Relaxed structures: I41md NbP(001) on I4/mcm W5Si3(100)

9 cells of NbP(001) on 2 of W5Si3(100), with [100] along [010]; the film is strained by −1.5% and −4.1% in the plane and +2.6% along its normal. The learned potential PET-MAD placed the film on the substrate, for up to three pairs of terminations. DFT then relaxed up to 6 Å on each side of the interface, with the rest of the substrate held and the rest of the film rigid, and the same atoms of each slab alone.

The interface (45 Nb, 45 P, 36 Si and 60 W atoms), relaxed in r2SCAN+rVV10:
186
Lattice="0 9.5955 0 -9.8506 0 0 0 0 43.2" pbc="T T F"
W -9.848 4.175 7.331
W -4.922 4.175 7.331
W -7.385 5.421 7.33
W -2.46 5.421 7.33
Si -7.386 2.991 7.975
Si -2.46 2.991 7.975
Si -9.845 6.6 7.973
Si -4.919 6.6 7.973
W -9.848 2.219 8.999
W -4.922 2.219 8.999
W -7.387 7.379 9
W -2.462 7.379 9
Si -8.621 0.002 9.351
Si -6.157 0.003 9.353
Si -3.696 0.002 9.351
Si -1.231 0.003 9.353
W -8.617 4.798 9.717
W -6.155 4.795 9.716
W -3.692 4.798 9.717
W -1.23 4.795 9.716
W -7.389 2.121 10.365
W -2.464 2.121 10.365
W -9.85 7.479 10.36
W -4.924 7.479 10.36
Si -9.848 3.16 11.309
Si -4.923 3.16 11.309
Si -7.383 6.436 11.309
Si -2.458 6.436 11.309
W -4.928 0.663 11.716
W -0.002 0.663 11.716
W -7.386 8.934 11.713
W -2.461 8.934 11.713
W -7.388 4.06 12.311
W -2.462 4.06 12.311
W -9.849 5.538 12.307
W -4.924 5.538 12.307
Si -7.388 1.61 12.826
Si -2.463 1.61 12.826
Si -4.925 7.986 12.826
Si 0 7.986 12.826
W -4.925 2.653 13.711
W 0 2.653 13.711
W -7.388 6.943 13.711
W -2.463 6.943 13.711
W -8.619 0 14.436
W -6.157 0 14.436
W -3.694 0 14.436
W -1.231 0 14.436
Si -8.619 4.798 14.436
Si -6.157 4.798 14.436
Si -3.694 4.798 14.436
Si -1.231 4.798 14.436
W -7.388 2.653 15.161
W -2.463 2.653 15.161
W -4.925 6.943 15.161
W 0 6.943 15.161
Si -9.842 1.603 16.047
Si -4.934 1.603 16.047
Si -2.463 7.984 16.019
Si -7.388 7.989 16.055
W -9.825 4.045 16.572
W -4.95 4.045 16.572
W -7.387 5.533 16.586
W -2.463 5.534 16.55
W -7.387 0.671 17.145
W -2.463 0.664 17.116
W -9.839 8.921 17.131
W -4.936 8.921 17.132
Si -7.387 3.171 17.634
Si -2.463 3.158 17.558
Si -9.822 6.422 17.584
Si -4.953 6.421 17.585
W -2.463 7.465 18.45
W -9.818 2.142 18.512
W -4.957 2.142 18.513
W -7.387 7.457 18.537
W -3.706 4.769 19.134
W -1.219 4.771 19.131
W -8.617 4.827 19.261
W -6.158 4.826 19.263
Si -3.703 9.589 19.449
Si -1.222 9.589 19.447
Si -8.617 0.003 19.54
Si -6.158 0.003 19.541
W -2.461 2.1 19.793
W -4.904 7.468 19.867
W -0.021 7.468 19.864
W -7.388 2.128 19.963
Si -2.463 6.492 20.778
Si -4.932 3.046 20.984
Si -9.839 3.052 20.977
Si -7.389 6.62 21.049
W -2.459 3.959 21.425
W -4.796 5.657 21.612
W -0.129 5.659 21.608
W -7.389 4 21.678
Nb -2.475 1.546 22.998
Nb -2.471 7.786 23.049
Nb -8.998 1.537 23.064
Nb -5.792 1.537 23.067
Nb -8.955 7.811 23.118
Nb -5.835 7.81 23.118
Nb -9.079 4.598 23.709
Nb -5.713 4.6 23.712
Nb -2.47 4.745 23.687
P -7.396 9.497 24.038
P -4.119 9.478 23.97
P -0.824 9.479 23.968
P -7.396 2.896 24.286
P -4.073 2.906 24.337
P -0.869 2.904 24.334
P -4.148 6.44 24.27
P -0.792 6.44 24.269
P -7.396 6.309 24.39
Nb -9.043 9.461 26.041
Nb -5.749 9.461 26.041
Nb -2.47 9.457 26.02
Nb -9.035 3.021 26.223
Nb -5.757 3.021 26.224
Nb -2.47 3.012 26.237
Nb -9.048 6.301 26.235
Nb -5.743 6.301 26.236
Nb -2.47 6.288 26.188
P -7.396 1.404 27.168
P -4.113 1.398 27.17
P -0.828 1.398 27.17
P -7.396 4.656 27.194
P -4.109 4.66 27.193
P -0.831 4.66 27.193
P -7.396 7.919 27.168
P -4.1 7.911 27.16
P -0.84 7.911 27.16
Nb -7.396 3.058 29.121
Nb -4.112 3.058 29.121
Nb -0.829 3.058 29.121
Nb -7.396 6.256 29.121
Nb -4.112 6.256 29.121
Nb -0.829 6.256 29.121
Nb -7.396 9.455 29.121
Nb -4.112 9.455 29.121
Nb -0.829 9.455 29.121
P -9.038 1.459 30.115
P -5.754 1.459 30.115
P -2.471 1.459 30.115
P -9.038 4.657 30.115
P -5.754 4.657 30.115
P -2.471 4.657 30.115
P -9.038 7.856 30.115
P -5.754 7.856 30.115
P -2.471 7.856 30.115
Nb -7.395 1.452 32.016
Nb -4.112 1.452 32.016
Nb -0.828 1.452 32.016
Nb -7.395 4.651 32.016
Nb -4.112 4.651 32.016
Nb -0.828 4.651 32.016
Nb -7.395 7.849 32.016
Nb -4.112 7.849 32.016
Nb -0.828 7.849 32.016
P -9.037 3.051 33.033
P -5.754 3.051 33.033
P -2.47 3.051 33.033
P -9.037 6.25 33.033
P -5.754 6.25 33.033
P -2.47 6.25 33.033
P -9.037 9.448 33.033
P -5.754 9.448 33.033
P -2.47 9.448 33.033
Nb -9.037 1.451 34.987
Nb -5.754 1.451 34.987
Nb -2.47 1.451 34.987
Nb -9.037 4.65 34.987
Nb -5.754 4.65 34.987
Nb -2.47 4.65 34.987
Nb -9.037 7.848 34.987
Nb -5.754 7.848 34.987
Nb -2.47 7.848 34.987
P -7.398 3.052 35.947
P -4.114 3.052 35.947
P -0.831 3.052 35.947
P -7.398 6.25 35.947
P -4.114 6.25 35.947
P -0.831 6.25 35.947
P -7.398 9.449 35.947
P -4.114 9.449 35.947
P -0.831 9.449 35.947

The strained slab of I41md NbP(001) alone (45 Nb and 45 P atoms), relaxed in r2SCAN+rVV10:
90
Lattice="0 9.5955 0 -9.8506 0 0 0 0 25.6" pbc="T T F"
Nb -9.031 1.404 6.481
Nb -5.748 1.404 6.481
Nb -2.464 1.404 6.481
Nb -9.031 4.603 6.481
Nb -5.748 4.603 6.481
Nb -2.464 4.603 6.481
Nb -9.031 7.801 6.481
Nb -5.748 7.801 6.481
Nb -2.464 7.801 6.481
P -7.389 3.003 7.376
P -4.106 3.003 7.376
P -0.822 3.003 7.376
P -7.389 6.202 7.376
P -4.106 6.202 7.376
P -0.822 6.202 7.376
P -7.389 9.4 7.376
P -4.106 9.4 7.376
P -0.822 9.4 7.376
Nb -9.03 3.004 9.288
Nb -5.747 3.004 9.288
Nb -2.463 3.004 9.288
Nb -9.03 6.202 9.288
Nb -5.747 6.202 9.288
Nb -2.463 6.202 9.288
Nb -9.03 9.401 9.288
Nb -5.747 9.401 9.288
Nb -2.463 9.401 9.288
P -7.389 1.405 10.298
P -4.105 1.405 10.298
P -0.822 1.405 10.298
P -7.389 4.603 10.298
P -4.105 4.603 10.298
P -0.822 4.603 10.298
P -7.389 7.802 10.298
P -4.105 7.802 10.298
P -0.822 7.802 10.298
Nb -7.387 3.004 12.23
Nb -4.104 3.004 12.23
Nb -0.82 3.004 12.23
Nb -7.387 6.203 12.23
Nb -4.104 6.203 12.23
Nb -0.82 6.203 12.23
Nb -7.387 9.401 12.23
Nb -4.104 9.401 12.23
Nb -0.82 9.401 12.23
P -9.03 1.405 13.225
P -5.746 1.405 13.225
P -2.462 1.405 13.225
P -9.03 4.603 13.225
P -5.746 4.603 13.225
P -2.462 4.603 13.225
P -9.03 7.802 13.225
P -5.746 7.802 13.225
P -2.462 7.802 13.225
Nb -7.387 1.398 15.125
Nb -4.104 1.398 15.125
Nb -0.82 1.398 15.125
Nb -7.387 4.597 15.125
Nb -4.104 4.597 15.125
Nb -0.82 4.597 15.125
Nb -7.387 7.795 15.125
Nb -4.104 7.795 15.125
Nb -0.82 7.795 15.125
P -9.029 2.998 16.142
P -5.745 2.998 16.142
P -2.462 2.998 16.142
P -9.029 6.196 16.142
P -5.745 6.196 16.142
P -2.462 6.196 16.142
P -9.029 9.395 16.142
P -5.745 9.395 16.142
P -2.462 9.395 16.142
Nb -9.029 1.397 18.097
Nb -5.745 1.397 18.097
Nb -2.462 1.397 18.097
Nb -9.029 4.596 18.097
Nb -5.745 4.596 18.097
Nb -2.462 4.596 18.097
Nb -9.029 7.794 18.097
Nb -5.745 7.794 18.097
Nb -2.462 7.794 18.097
P -7.389 2.998 19.057
P -4.106 2.998 19.057
P -0.822 2.998 19.057
P -7.389 6.197 19.057
P -4.106 6.197 19.057
P -0.822 6.197 19.057
P -7.389 9.395 19.057
P -4.106 9.395 19.057
P -0.822 9.395 19.057
